Relaxed structures from a DFT study of CO adsorbed on Rh(111) precovered with 7.9 O per nm²

They can include metastable forms and reference structures, such as a clean host or a free molecule. Learned potentials proposed many of the starting structures, and made any amorphous part.

A slab (CO9Rh64), relaxed in rev-vdW-DF2 with the first 32 atoms held:
74
Lattice="10.7803 0 0 -5.3901 9.336 0 0 0 22.5" pbc="T T F"
Rh 0 1.556 6
Rh 2.695 1.556 6
Rh 5.39 1.556 6
Rh 8.085 1.556 6
Rh -1.347 3.89 6
Rh 1.347 3.89 6
Rh 4.043 3.89 6
Rh 6.738 3.89 6
Rh -2.695 6.224 6
Rh 0 6.224 6
Rh 2.695 6.224 6
Rh 5.39 6.224 6
Rh -4.043 8.558 6
Rh -1.348 8.558 6
Rh 1.348 8.558 6
Rh 4.043 8.558 6
Rh 1.347 0.778 8.2
Rh 4.043 0.778 8.2
Rh 6.738 0.778 8.2
Rh 9.433 0.778 8.2
Rh 0 3.112 8.2
Rh 2.695 3.112 8.2
Rh 5.39 3.112 8.2
Rh 8.085 3.112 8.2
Rh -1.347 5.446 8.2
Rh 1.347 5.446 8.2
Rh 4.043 5.446 8.2
Rh 6.738 5.446 8.2
Rh -2.695 7.78 8.2
Rh 0 7.78 8.2
Rh 2.695 7.78 8.2
Rh 5.39 7.78 8.2
Rh 2.694 0.004 10.341
Rh 0.001 4.665 10.335
Rh 2.698 4.665 10.34
Rh 5.396 4.67 10.348
Rh 2.687 9.327 10.339
Rh 1.347 2.338 10.4
Rh 4.048 2.342 10.396
Rh 6.738 2.329 10.393
Rh 9.426 2.337 10.385
Rh -2.7 4.675 10.375
Rh -4.038 7.003 10.394
Rh -1.337 7.01 10.388
Rh 1.346 7 10.41
Rh 4.038 7.011 10.385
Rh -5.384 9.33 10.363
Rh -0.012 9.33 10.371
Rh 5.401 1.614 12.631
Rh 8.088 1.585 12.636
Rh -0.03 1.651 12.634
Rh -1.366 3.892 12.559
Rh 1.352 3.906 12.593
Rh 4.069 3.933 12.589
Rh -2.736 6.211 12.623
Rh 5.376 6.248 12.557
Rh 1.324 8.544 12.611
Rh 4.05 8.574 12.591
Rh 2.71 1.674 12.655
Rh 6.74 3.906 12.681
Rh 0.017 6.258 12.68
Rh 2.716 6.3 12.681
Rh -4.071 8.545 12.661
Rh -1.362 8.567 12.712
O 6.74 0.734 13.835
O 9.435 0.75 13.849
O 1.326 0.854 13.814
O -1.368 5.369 13.84
O 4.054 0.878 13.866
O 1.373 5.393 13.863
O 4.12 5.457 13.865
O -2.752 7.736 13.881
C 6.703 3.948 14.535
O 6.691 3.96 15.683

A slab (CO9Rh64), relaxed in rev-vdW-DF2 with the first 32 atoms held:
74
Lattice="10.7803 0 0 -5.3901 9.336 0 0 0 22.5" pbc="T T F"
Rh 0 1.556 6
Rh 2.695 1.556 6
Rh 5.39 1.556 6
Rh 8.085 1.556 6
Rh -1.347 3.89 6
Rh 1.347 3.89 6
Rh 4.043 3.89 6
Rh 6.738 3.89 6
Rh -2.695 6.224 6
Rh 0 6.224 6
Rh 2.695 6.224 6
Rh 5.39 6.224 6
Rh -4.043 8.558 6
Rh -1.348 8.558 6
Rh 1.348 8.558 6
Rh 4.043 8.558 6
Rh 1.347 0.778 8.2
Rh 4.043 0.778 8.2
Rh 6.738 0.778 8.2
Rh 9.433 0.778 8.2
Rh 0 3.112 8.2
Rh 2.695 3.112 8.2
Rh 5.39 3.112 8.2
Rh 8.085 3.112 8.2
Rh -1.347 5.446 8.2
Rh 1.347 5.446 8.2
Rh 4.043 5.446 8.2
Rh 6.738 5.446 8.2
Rh -2.695 7.78 8.2
Rh 0 7.78 8.2
Rh 2.695 7.78 8.2
Rh 5.39 7.78 8.2
Rh 2.69 0.011 10.336
Rh -0.003 4.67 10.34
Rh 5.402 4.658 10.348
Rh 2.685 9.329 10.336
Rh 0.011 0.005 10.363
Rh 1.345 2.338 10.395
Rh 4.053 2.348 10.385
Rh 6.742 2.322 10.405
Rh 9.415 2.344 10.388
Rh -2.685 4.67 10.407
Rh 2.693 4.659 10.364
Rh -1.34 7.012 10.389
Rh 1.345 7.001 10.408
Rh 4.038 7.001 10.367
Rh 6.739 6.988 10.369
Rh -0.014 9.329 10.374
Rh 5.378 6.224 12.539
Rh -4.068 8.538 12.546
Rh 4.076 8.551 12.546
Rh 0.067 1.488 12.637
Rh 2.696 1.619 12.57
Rh 4.06 3.926 12.592
Rh -2.769 6.232 12.627
Rh 1.325 8.546 12.61
Rh 8.085 1.535 12.664
Rh 5.375 1.608 12.658
Rh -1.354 3.873 12.665
Rh 1.38 3.888 12.669
Rh 6.757 3.887 12.692
Rh -0.001 6.297 12.685
Rh 2.74 6.317 12.655
Rh -1.393 8.585 12.711
O -1.395 5.475 13.839
O 1.397 5.501 13.847
O 6.716 0.709 13.859
O 9.48 0.667 13.855
O 3.952 0.895 13.877
O 0.037 3.048 13.85
O 4.132 5.456 13.864
O -2.844 7.814 13.878
C 6.675 3.899 14.545
O 6.643 3.897 15.693

A slab (CO9Rh64), relaxed in rev-vdW-DF2 with the first 32 atoms held:
74
Lattice="10.7803 0 0 -5.3901 9.336 0 0 0 22.5" pbc="T T F"
Rh 0 1.556 6
Rh 2.695 1.556 6
Rh 5.39 1.556 6
Rh 8.085 1.556 6
Rh -1.347 3.89 6
Rh 1.347 3.89 6
Rh 4.043 3.89 6
Rh 6.738 3.89 6
Rh -2.695 6.224 6
Rh 0 6.224 6
Rh 2.695 6.224 6
Rh 5.39 6.224 6
Rh -4.043 8.558 6
Rh -1.348 8.558 6
Rh 1.348 8.558 6
Rh 4.043 8.558 6
Rh 1.347 0.778 8.2
Rh 4.043 0.778 8.2
Rh 6.738 0.778 8.2
Rh 9.433 0.778 8.2
Rh 0 3.112 8.2
Rh 2.695 3.112 8.2
Rh 5.39 3.112 8.2
Rh 8.085 3.112 8.2
Rh -1.347 5.446 8.2
Rh 1.347 5.446 8.2
Rh 4.043 5.446 8.2
Rh 6.738 5.446 8.2
Rh -2.695 7.78 8.2
Rh 0 7.78 8.2
Rh 2.695 7.78 8.2
Rh 5.39 7.78 8.2
Rh 4.04 2.337 10.345
Rh 9.431 2.323 10.337
Rh 1.349 7 10.338
Rh 4.048 7.001 10.347
Rh 6.73 6.999 10.345
Rh 2.7 0.009 10.393
Rh 8.078 0.006 10.39
Rh 1.356 2.327 10.367
Rh 6.727 2.325 10.365
Rh -2.694 4.668 10.382
Rh 0.001 4.665 10.39
Rh 2.697 4.678 10.395
Rh 5.392 4.665 10.395
Rh -1.349 7.005 10.36
Rh -5.385 9.334 10.38
Rh 0.003 9.334 10.412
Rh 0.009 1.499 12.6
Rh 8.08 1.572 12.595
Rh -1.35 3.945 12.637
Rh 1.332 3.983 12.634
Rh 4.035 3.976 12.642
Rh 6.771 3.954 12.629
Rh -2.732 6.231 12.565
Rh -0.001 6.205 12.576
Rh 2.72 6.267 12.584
Rh -4.109 8.574 12.582
Rh 4.073 8.614 12.579
Rh 2.671 1.582 12.691
Rh 5.405 1.555 12.692
Rh 5.387 6.242 12.676
Rh 1.392 8.599 12.679
Rh -1.375 8.55 12.762
O -0.002 3.049 13.807
O 8.102 3.084 13.849
O 5.417 3.194 13.832
O 4.028 0.822 13.899
O 2.663 3.223 13.857
O -2.85 7.717 13.856
O 0.057 7.659 13.855
O 2.809 7.791 13.862
C 5.369 6.316 14.528
O 5.358 6.337 15.676

A slab (CO9Rh64), relaxed in rev-vdW-DF2 with the first 32 atoms held:
74
Lattice="10.7803 0 0 -5.3901 9.336 0 0 0 22.5" pbc="T T F"
Rh 0 1.556 6
Rh 2.695 1.556 6
Rh 5.39 1.556 6
Rh 8.085 1.556 6
Rh -1.347 3.89 6
Rh 1.347 3.89 6
Rh 4.043 3.89 6
Rh 6.738 3.89 6
Rh -2.695 6.224 6
Rh 0 6.224 6
Rh 2.695 6.224 6
Rh 5.39 6.224 6
Rh -4.043 8.558 6
Rh -1.348 8.558 6
Rh 1.348 8.558 6
Rh 4.043 8.558 6
Rh 1.347 0.778 8.2
Rh 4.043 0.778 8.2
Rh 6.738 0.778 8.2
Rh 9.433 0.778 8.2
Rh 0 3.112 8.2
Rh 2.695 3.112 8.2
Rh 5.39 3.112 8.2
Rh 8.085 3.112 8.2
Rh -1.347 5.446 8.2
Rh 1.347 5.446 8.2
Rh 4.043 5.446 8.2
Rh 6.738 5.446 8.2
Rh -2.695 7.78 8.2
Rh 0 7.78 8.2
Rh 2.695 7.78 8.2
Rh 5.39 7.78 8.2
Rh 2.701 0.006 10.347
Rh 6.727 2.333 10.344
Rh 8.09 0.009 10.36
Rh 4.04 2.331 10.408
Rh 9.429 2.332 10.39
Rh 1.344 2.353 10.358
Rh -2.7 4.678 10.364
Rh -0.004 4.659 10.356
Rh 2.7 4.67 10.369
Rh 5.407 4.66 10.354
Rh -4.039 7.007 10.394
Rh -1.334 7.002 10.366
Rh 1.356 7 10.406
Rh 4.044 7.002 10.363
Rh -0.006 9.316 10.382
Rh 5.387 9.324 10.379
Rh 5.302 1.538 12.631
Rh -0.006 1.56 12.556
Rh 2.666 1.604 12.646
Rh 4.091 3.841 12.637
Rh 1.307 3.886 12.568
Rh 6.752 3.9 12.583
Rh 5.423 6.185 12.567
Rh -2.762 6.255 12.644
Rh -1.363 8.538 12.596
Rh 4.042 8.578 12.582
Rh 8.068 1.557 12.673
Rh -1.356 3.82 12.652
Rh 0.035 6.243 12.66
Rh -4.114 8.56 12.676
Rh 1.289 8.557 12.657
Rh 2.732 6.189 12.789
O -1.372 5.44 13.8
O 1.257 0.842 13.88
O 6.657 0.785 13.869
O 8.014 3.14 13.875
O 1.306 5.311 13.888
O 4.214 5.402 13.892
O -2.676 7.824 13.866
O 2.765 7.88 13.863
C 4.015 2.339 14.106
O 4.006 2.331 15.28

A slab (CO9Rh64), relaxed in rev-vdW-DF2 with the first 32 atoms held:
74
Lattice="10.7803 0 0 -5.3901 9.336 0 0 0 22.5" pbc="T T F"
Rh 0 1.556 6
Rh 2.695 1.556 6
Rh 5.39 1.556 6
Rh 8.085 1.556 6
Rh -1.347 3.89 6
Rh 1.347 3.89 6
Rh 4.043 3.89 6
Rh 6.738 3.89 6
Rh -2.695 6.224 6
Rh 0 6.224 6
Rh 2.695 6.224 6
Rh 5.39 6.224 6
Rh -4.043 8.558 6
Rh -1.348 8.558 6
Rh 1.348 8.558 6
Rh 4.043 8.558 6
Rh 1.347 0.778 8.2
Rh 4.043 0.778 8.2
Rh 6.738 0.778 8.2
Rh 9.433 0.778 8.2
Rh 0 3.112 8.2
Rh 2.695 3.112 8.2
Rh 5.39 3.112 8.2
Rh 8.085 3.112 8.2
Rh -1.347 5.446 8.2
Rh 1.347 5.446 8.2
Rh 4.043 5.446 8.2
Rh 6.738 5.446 8.2
Rh -2.695 7.78 8.2
Rh 0 7.78 8.2
Rh 2.695 7.78 8.2
Rh 5.39 7.78 8.2
Rh 1.346 2.327 10.342
Rh 6.733 2.344 10.341
Rh -4.041 7 10.34
Rh -1.349 6.997 10.336
Rh 4.038 6.998 10.335
Rh -0.001 0.004 10.408
Rh 2.695 0.004 10.399
Rh 8.087 0.005 10.409
Rh 4.055 2.333 10.362
Rh 9.425 2.326 10.368
Rh -2.682 4.681 10.381
Rh 0.008 4.66 10.398
Rh 2.692 4.675 10.384
Rh 5.394 4.676 10.405
Rh 1.35 7.003 10.357
Rh -0.003 9.331 10.388
Rh -0.004 1.578 12.604
Rh 2.739 1.589 12.585
Rh 5.377 1.56 12.563
Rh 4.081 3.917 12.625
Rh 6.711 3.976 12.625
Rh -0.007 6.199 12.585
Rh 2.679 6.228 12.568
Rh 5.384 6.227 12.64
Rh -2.69 6.26 12.583
Rh 8.074 1.607 12.689
Rh 1.381 3.95 12.666
Rh -1.349 3.979 12.655
Rh -4.039 8.648 12.672
Rh -1.388 8.598 12.655
Rh 4.066 8.613 12.671
Rh 1.352 8.586 12.76
O 0.01 3.089 13.843
O -0.053 7.684 13.842
O 6.638 0.905 13.885
O 2.751 3.081 13.871
O 8.063 3.222 13.871
O 2.746 7.683 13.857
O -2.71 7.751 13.862
O 5.411 7.81 13.873
C 5.374 4.708 14.097
O 5.376 4.714 15.271

A slab (O8Rh64), relaxed in rev-vdW-DF2 with the first 32 atoms held:
72
Lattice="10.7803 0 0 -5.3901 9.336 0 0 0 22.5" pbc="T T F"
Rh 0 1.556 6
Rh 2.695 1.556 6
Rh 5.39 1.556 6
Rh 8.085 1.556 6
Rh -1.347 3.89 6
Rh 1.347 3.89 6
Rh 4.043 3.89 6
Rh 6.738 3.89 6
Rh -2.695 6.224 6
Rh 0 6.224 6
Rh 2.695 6.224 6
Rh 5.39 6.224 6
Rh -4.043 8.558 6
Rh -1.348 8.558 6
Rh 1.348 8.558 6
Rh 4.043 8.558 6
Rh 1.347 0.778 8.2
Rh 4.043 0.778 8.2
Rh 6.738 0.778 8.2
Rh 9.433 0.778 8.2
Rh 0 3.112 8.2
Rh 2.695 3.112 8.2
Rh 5.39 3.112 8.2
Rh 8.085 3.112 8.2
Rh -1.347 5.446 8.2
Rh 1.347 5.446 8.2
Rh 4.043 5.446 8.2
Rh 6.738 5.446 8.2
Rh -2.695 7.78 8.2
Rh 0 7.78 8.2
Rh 2.695 7.78 8.2
Rh 5.39 7.78 8.2
Rh 2.696 0.004 10.341
Rh 0.005 4.666 10.336
Rh 2.694 4.666 10.342
Rh 5.394 4.672 10.338
Rh 2.689 9.324 10.34
Rh 1.349 2.338 10.401
Rh 4.043 2.338 10.395
Rh 6.738 2.325 10.384
Rh 9.433 2.332 10.382
Rh -2.695 4.678 10.358
Rh -4.036 7.009 10.393
Rh -1.334 7.013 10.391
Rh 1.347 7 10.414
Rh 4.034 7.014 10.386
Rh -5.383 9.329 10.364
Rh -0.012 9.326 10.372
Rh 6.742 3.904 12.523
Rh 5.399 1.634 12.639
Rh 8.086 1.606 12.641
Rh -0.034 1.654 12.634
Rh -1.382 3.89 12.556
Rh 1.353 3.909 12.594
Rh 4.089 3.929 12.59
Rh -2.759 6.197 12.636
Rh 5.387 6.241 12.56
Rh 1.325 8.551 12.614
Rh 4.045 8.57 12.593
Rh 2.713 1.675 12.655
Rh 0.009 6.253 12.684
Rh 2.72 6.296 12.686
Rh -4.07 8.545 12.658
Rh -1.354 8.563 12.707
O 6.739 0.753 13.833
O 9.427 0.754 13.844
O 1.325 0.856 13.81
O -1.391 5.355 13.841
O 4.057 0.877 13.863
O 1.372 5.396 13.865
O 4.142 5.442 13.865
O -2.751 7.733 13.875
